Relaxed structures: Pm-3m NdCd(100) on Pmmn Ag3Sn(001)

8 cells of NdCd(100) on 4 of Ag3Sn(001), with [001] along [110]; the film is strained by +0.8% and −2.6% in the plane and +1.9% along its normal. The learned potential PET-MAD placed the film on the substrate, for up to three pairs of terminations. DFT then relaxed up to 6 Å on each side of the interface, with the rest of the substrate held and the rest of the film rigid, and the same atoms of each slab alone.

The interface (72 Ag, 32 Cd, 32 Nd and 24 Sn atoms), relaxed in r2SCAN+rVV10:
160
Lattice="4.7635 6.0215 0 -9.527 12.0431 0 0 0 44.8" pbc="T T F"
Sn -2.381 6.023 7.243
Sn 2.383 6.023 7.243
Sn -7.144 12.044 7.243
Sn -2.381 12.044 7.243
Ag -2.38 3.011 7.476
Ag -7.143 9.032 7.476
Ag -2.38 9.032 7.476
Ag -7.143 15.054 7.476
Ag 0.004 1.472 8.119
Ag 0.002 4.548 8.123
Ag -4.76 7.494 8.119
Ag 0.004 7.494 8.119
Ag -4.762 10.569 8.123
Ag 0.002 10.57 8.123
Ag -4.76 13.515 8.119
Ag -4.762 16.591 8.123
Ag -2.381 4.544 9.873
Ag 2.382 4.544 9.873
Ag -2.381 7.495 9.871
Ag 2.383 7.495 9.871
Ag -7.145 10.565 9.873
Ag -2.381 10.565 9.873
Ag -7.144 13.517 9.871
Ag -2.381 13.517 9.871
Sn 0 3.009 10.729
Ag -0.002 6.021 10.673
Ag 4.762 6.021 10.673
Sn -4.764 9.031 10.729
Sn 0 9.031 10.729
Ag -4.765 12.042 10.673
Ag -0.002 12.042 10.673
Sn -4.764 15.052 10.729
Ag -2.382 3.011 12.479
Ag 2.382 3.011 12.479
Sn -2.382 6.021 12.454
Sn 2.382 6.022 12.454
Ag -7.145 9.032 12.479
Ag -2.382 9.032 12.479
Sn -7.145 12.043 12.454
Sn -2.382 12.043 12.454
Ag 0 1.505 13.325
Ag 0 4.517 13.325
Ag -4.763 7.526 13.325
Ag 0 7.526 13.325
Ag -4.763 10.538 13.325
Ag 0 10.538 13.325
Ag -4.763 13.548 13.325
Ag -4.763 16.56 13.325
Ag -2.382 4.516 15.01
Ag 2.382 4.516 15.01
Ag -2.382 7.527 15.01
Ag 2.382 7.528 15.01
Ag -7.145 10.537 15.01
Ag -2.382 10.537 15.01
Ag -7.145 13.549 15.01
Ag -2.382 13.549 15.01
Ag 0 0 15.856
Sn 0 3.011 15.881
Ag -4.763 6.022 15.856
Ag 0 6.021 15.856
Sn -4.763 9.032 15.881
Sn 0 9.032 15.881
Ag -4.763 12.043 15.856
Sn -4.763 15.054 15.881
Ag 2.353 9.014 17.622
Ag -7.121 15.046 17.577
Ag -2.374 14.973 17.579
Sn -2.367 5.935 17.661
Ag -2.328 9.037 17.692
Sn 2.394 5.935 17.761
Sn -7.136 12.03 17.774
Sn -2.267 11.968 17.758
Ag 0.022 1.542 18.393
Ag 0.011 4.375 18.433
Ag 0.009 7.545 18.42
Ag -4.774 7.598 18.506
Ag -4.655 10.585 18.529
Ag -4.788 13.527 18.495
Ag -4.779 16.421 18.511
Ag 0.291 10.547 18.941
Ag -2.443 7.34 20.133
Ag 2.457 7.574 20.131
Ag -7.042 10.231 20.068
Ag -2.582 13.457 20.234
Ag -7.036 14.088 20.222
Ag -2.125 10.522 20.37
Ag -0.053 5.826 20.743
Ag -9.219 12.11 20.704
Sn -0.05 8.557 21.14
Sn -4.46 9.328 21.07
Ag -4.999 6.446 21.176
Sn -0.033 2.895 21.259
Sn -4.623 15.131 21.342
Ag -2.686 4.666 21.462
Ag 2.523 5.086 21.642
Ag -6.68 12.002 22.084
Nd -3.804 12.073 22.869
Nd -2.941 7.427 23.286
Nd 2.237 7.915 23.323
Nd -6.572 9.076 23.282
Nd -0.655 10.467 23.49
Nd -6.99 14.678 23.5
Nd -0.27 5.015 23.659
Nd -4.516 17.657 23.676
Cd -6.271 11.964 25.15
Cd -3.693 9.854 25.294
Cd -2.928 4.458 25.449
Cd -0.376 7.693 25.427
Cd -1.137 12.887 25.422
Cd -4.255 14.848 25.369
Cd -0.065 2.311 25.547
Cd 2.377 5.321 25.518
Nd -3.24 7.173 27.225
Nd -6.241 9.457 27.293
Nd -9.135 11.608 27.274
Nd -3.8 12.399 27.256
Nd -6.849 14.624 27.314
Nd -0.285 4.967 27.383
Nd 2.137 7.926 27.387
Nd -0.912 10.183 27.355
Cd 0.032 2.268 29.241
Cd -2.945 4.526 29.241
Cd 2.414 5.278 29.241
Cd -0.563 7.537 29.241
Cd -3.54 9.795 29.241
Cd -6.518 12.053 29.241
Cd -1.159 12.805 29.241
Cd -4.136 15.063 29.241
Nd -0.265 4.902 31.188
Nd -3.243 7.16 31.188
Nd 2.116 7.913 31.188
Nd -6.22 9.418 31.188
Nd -0.861 10.171 31.188
Nd -9.197 11.676 31.188
Nd -3.838 12.429 31.188
Nd -6.815 14.687 31.188
Cd 0.037 2.269 33.242
Cd -2.94 4.527 33.242
Cd 2.419 5.28 33.242
Cd -0.558 7.538 33.242
Cd -3.535 9.796 33.242
Cd -6.513 12.054 33.242
Cd -1.154 12.807 33.242
Cd -4.131 15.065 33.242
Nd -0.265 4.893 35.297
Nd -3.242 7.151 35.297
Nd 2.117 7.904 35.297
Nd -6.219 9.409 35.297
Nd -0.86 10.162 35.297
Nd -9.196 11.667 35.297
Nd -3.837 12.42 35.297
Nd -6.814 14.678 35.297
Cd 0.036 2.259 37.242
Cd -2.941 4.517 37.242
Cd 2.418 5.27 37.242
Cd -0.56 7.528 37.242
Cd -3.537 9.786 37.242
Cd -6.514 12.044 37.242
Cd -1.155 12.796 37.242
Cd -4.132 15.055 37.242

The strained slab of Pm-3m NdCd(100) alone (32 Cd and 32 Nd atoms), relaxed in r2SCAN+rVV10:
64
Lattice="4.7635 6.0215 0 -9.527 12.0431 0 0 0 28" pbc="T T F"
Nd -0.114 4.731 7.281
Nd -3.098 6.992 7.28
Nd 2.269 7.739 7.293
Nd -6.068 9.244 7.284
Nd -0.709 9.998 7.285
Nd -9.037 11.496 7.292
Nd -3.678 12.252 7.276
Nd -6.654 14.508 7.279
Cd 0.194 2.099 9.091
Cd -2.79 4.36 9.098
Cd 2.565 5.098 9.093
Cd -0.417 7.361 9.095
Cd -3.388 9.624 9.102
Cd -6.353 11.882 9.1
Cd -1.007 12.633 9.104
Cd -3.982 14.88 9.104
Nd -0.112 4.73 11.087
Nd -3.091 6.99 11.089
Nd 2.271 7.739 11.083
Nd -6.068 9.248 11.088
Nd -0.704 9.997 11.086
Nd -9.043 11.505 11.083
Nd -3.681 12.254 11.092
Nd -6.66 14.515 11.089
Cd 0.186 2.096 13.018
Cd -2.791 4.354 13.018
Cd 2.568 5.107 13.018
Cd -0.409 7.365 13.018
Cd -3.386 9.623 13.018
Cd -6.364 11.881 13.018
Cd -1.005 12.634 13.018
Cd -3.982 14.892 13.018
Nd -0.111 4.731 14.965
Nd -3.089 6.989 14.965
Nd 2.27 7.741 14.965
Nd -6.066 9.247 14.965
Nd -0.707 9.999 14.965
Nd -9.043 11.505 14.965
Nd -3.684 12.258 14.965
Nd -6.661 14.516 14.965
Cd 0.191 2.098 17.019
Cd -2.786 4.356 17.019
Cd 2.573 5.108 17.019
Cd -0.404 7.366 17.019
Cd -3.381 9.624 17.019
Cd -6.359 11.883 17.019
Cd -1 12.635 17.019
Cd -3.977 14.893 17.019
Nd -0.111 4.721 19.074
Nd -3.088 6.979 19.074
Nd 2.271 7.732 19.074
Nd -6.065 9.237 19.074
Nd -0.706 9.99 19.074
Nd -9.042 11.495 19.074
Nd -3.683 12.248 19.074
Nd -6.66 14.506 19.074
Cd 0.19 2.087 21.019
Cd -2.787 4.345 21.019
Cd 2.572 5.098 21.019
Cd -0.406 7.356 21.019
Cd -3.383 9.614 21.019
Cd -6.36 11.872 21.019
Cd -1.001 12.625 21.019
Cd -3.978 14.883 21.019

The interface (72 Ag, 32 Cd, 32 Nd and 24 Sn atoms), relaxed in r2SCAN+rVV10:
160
Lattice="4.7635 6.0215 0 -9.527 12.0431 0 0 0 43.2" pbc="T T F"
Sn -2.381 6.023 6.871
Sn 2.383 6.023 6.871
Sn -7.144 12.044 6.871
Sn -2.381 12.044 6.871
Ag -2.38 3.011 7.104
Ag -7.143 9.032 7.104
Ag -2.38 9.032 7.104
Ag -7.143 15.054 7.104
Ag 0.004 1.472 7.746
Ag 0.002 4.548 7.75
Ag -4.76 7.494 7.746
Ag 0.004 7.494 7.746
Ag -4.762 10.569 7.75
Ag 0.002 10.57 7.75
Ag -4.76 13.515 7.746
Ag -4.762 16.591 7.75
Ag -2.381 4.544 9.501
Ag 2.382 4.544 9.501
Ag -2.381 7.495 9.498
Ag 2.383 7.495 9.498
Ag -7.145 10.565 9.501
Ag -2.381 10.565 9.501
Ag -7.144 13.517 9.498
Ag -2.381 13.517 9.498
Ag -0.002 6.021 10.301
Ag 4.762 6.021 10.301
Ag -4.765 12.042 10.301
Ag -0.002 12.042 10.301
Sn 0 3.009 10.356
Sn -4.764 9.031 10.356
Sn 0 9.031 10.356
Sn -4.764 15.052 10.356
Ag -2.382 3.011 12.106
Ag 2.382 3.011 12.106
Sn -2.382 6.021 12.081
Sn 2.382 6.022 12.081
Ag -7.145 9.032 12.106
Ag -2.382 9.032 12.106
Sn -7.145 12.043 12.081
Sn -2.382 12.043 12.081
Ag 0 1.505 12.952
Ag 0 4.517 12.952
Ag -4.763 7.526 12.952
Ag 0 7.526 12.952
Ag -4.763 10.538 12.952
Ag 0 10.538 12.952
Ag -4.763 13.548 12.952
Ag -4.763 16.56 12.952
Ag -2.382 4.516 14.637
Ag 2.382 4.516 14.637
Ag -2.382 7.527 14.637
Ag 2.382 7.528 14.637
Ag -7.145 10.537 14.637
Ag -2.382 10.537 14.637
Ag -7.145 13.549 14.637
Ag -2.382 13.549 14.637
Ag 0 0 15.483
Sn 0 3.011 15.509
Ag -4.763 6.022 15.483
Ag 0 6.021 15.483
Sn -4.763 9.032 15.509
Sn 0 9.032 15.509
Ag -4.763 12.043 15.483
Sn -4.763 15.054 15.509
Sn 2.398 6.169 17.134
Ag -2.364 15 17.227
Ag -2.369 3.039 17.317
Sn -2.385 6.088 17.35
Sn -7.148 11.975 17.293
Sn -2.441 11.96 17.266
Ag -2.436 9.025 17.376
Ag -7.156 15.001 17.354
Ag 0.015 4.515 18.033
Ag 0.017 7.584 18.149
Ag 0.001 10.552 18.106
Ag -4.816 13.463 18.123
Ag -4.77 16.587 18.051
Ag -4.781 7.526 18.218
Ag -0.001 1.518 18.292
Ag -4.808 10.471 18.46
Ag 2.4 5 19.564
Ag -2.51 13.424 19.701
Ag -2.252 4.551 19.797
Ag -7.331 10.232 19.799
Ag -2.351 10.58 19.892
Ag -7.146 13.092 19.961
Ag -2.446 7.617 20.062
Ag 2.485 7.759 20.083
Sn -5.374 15.131 20.447
Ag -0.027 6.052 20.532
Sn 0.496 3.253 20.672
Ag -4.517 5.862 20.736
Sn -0.058 9.077 20.666
Ag -4.706 17.908 20.883
Sn -5.197 8.65 21.013
Ag -4.589 12.15 21.066
Cd 2.187 5.53 22.354
Cd -6.866 11.247 22.353
Cd -3.254 9.848 22.526
Cd -1.837 12.395 22.45
Cd -3.651 14.65 22.524
Cd -2.832 4.026 22.556
Cd -0.731 1.805 22.7
Cd -0.676 7.3 22.849
Nd -6.979 14.217 23.343
Nd -3.588 6.926 23.954
Nd -0.261 4.529 24.291
Nd -4.669 17.205 24.275
Nd -0.857 10.008 24.469
Nd -6.261 9.106 24.636
Nd -4.094 12.139 24.583
Nd 1.889 7.553 24.837
Cd 0.168 1.908 26.168
Cd 2.336 4.627 26.227
Cd -1.037 7.169 26.205
Cd -6.864 11.96 26.193
Cd -2.977 4.461 26.266
Cd -3.508 9.341 26.33
Cd -4.464 14.758 26.335
Cd -1.233 12.473 26.429
Nd -0.405 4.567 28.279
Nd -3.383 6.825 28.279
Nd 1.976 7.578 28.279
Nd -6.36 9.083 28.279
Nd -1.001 9.836 28.279
Nd -3.978 12.094 28.279
Nd -6.955 14.352 28.279
Nd -4.573 17.363 28.279
Cd -0.108 1.933 30.226
Cd -3.085 4.191 30.226
Cd 2.274 4.943 30.226
Cd -0.703 7.201 30.226
Cd -3.68 9.459 30.226
Cd -6.657 11.717 30.226
Cd -1.298 12.47 30.226
Cd -4.276 14.728 30.226
Nd -0.405 4.565 32.262
Nd -3.382 6.823 32.262
Nd 1.977 7.576 32.262
Nd -6.359 9.081 32.262
Nd -1 9.834 32.262
Nd -3.977 12.092 32.262
Nd -6.954 14.35 32.262
Nd -4.573 17.361 32.262
Cd -0.108 1.928 34.364
Cd -3.085 4.186 34.364
Cd 2.274 4.939 34.364
Cd -0.704 7.197 34.364
Cd -3.681 9.455 34.364
Cd -6.658 11.713 34.364
Cd -1.299 12.466 34.364
Cd -4.276 14.724 34.364
Nd -0.406 4.556 36.25
Nd -3.383 6.814 36.25
Nd 1.976 7.567 36.25
Nd -6.36 9.073 36.25
Nd -1.001 9.825 36.25
Nd -3.979 12.083 36.25
Nd -6.956 14.341 36.25
Nd -4.574 17.352 36.25

The strained slab of Pm-3m NdCd(100) alone (32 Cd and 32 Nd atoms), relaxed in r2SCAN+rVV10:
64
Lattice="4.7635 6.0215 0 -9.527 12.0431 0 0 0 28" pbc="T T F"
Cd -0.174 2.023 7.175
Cd -3.151 4.281 7.175
Cd 2.208 5.034 7.175
Cd -0.769 7.292 7.175
Cd -3.747 9.55 7.175
Cd -6.724 11.808 7.175
Cd -1.365 12.561 7.175
Cd -4.342 14.819 7.175
Nd -0.472 4.658 9.058
Nd -3.449 6.916 9.058
Nd 1.91 7.669 9.058
Nd -6.426 9.174 9.058
Nd -1.068 9.927 9.058
Nd -4.045 12.185 9.058
Nd -7.022 14.443 9.058
Nd -4.64 17.453 9.058
Cd -0.174 2.025 11.067
Cd -3.151 4.284 11.067
Cd 2.208 5.036 11.067
Cd -0.769 7.294 11.067
Cd -3.747 9.552 11.067
Cd -6.724 11.81 11.067
Cd -1.365 12.563 11.067
Cd -4.342 14.821 11.067
Nd -0.472 4.661 13.044
Nd -3.449 6.919 13.044
Nd 1.91 7.672 13.044
Nd -6.426 9.177 13.044
Nd -1.067 9.93 13.044
Nd -4.045 12.188 13.044
Nd -7.022 14.446 13.044
Nd -4.64 17.456 13.044
Cd -0.174 2.026 14.991
Cd -3.151 4.284 14.991
Cd 2.208 5.037 14.991
Cd -0.77 7.295 14.991
Cd -3.747 9.553 14.991
Cd -6.724 11.811 14.991
Cd -1.365 12.564 14.991
Cd -4.342 14.822 14.991
Nd -0.471 4.659 17.027
Nd -3.448 6.917 17.027
Nd 1.911 7.67 17.027
Nd -6.426 9.175 17.027
Nd -1.067 9.928 17.027
Nd -4.044 12.186 17.027
Nd -7.021 14.444 17.027
Nd -4.639 17.454 17.027
Cd -0.175 2.022 19.13
Cd -3.152 4.28 19.13
Cd 2.207 5.032 19.13
Cd -0.77 7.291 19.13
Cd -3.747 9.549 19.13
Cd -6.724 11.807 19.13
Cd -1.365 12.559 19.13
Cd -4.343 14.817 19.13
Nd -0.473 4.65 21.015
Nd -3.45 6.908 21.015
Nd 1.909 7.661 21.015
Nd -6.427 9.166 21.015
Nd -1.068 9.919 21.015
Nd -4.045 12.177 21.015
Nd -7.022 14.435 21.015
Nd -4.641 17.446 21.015
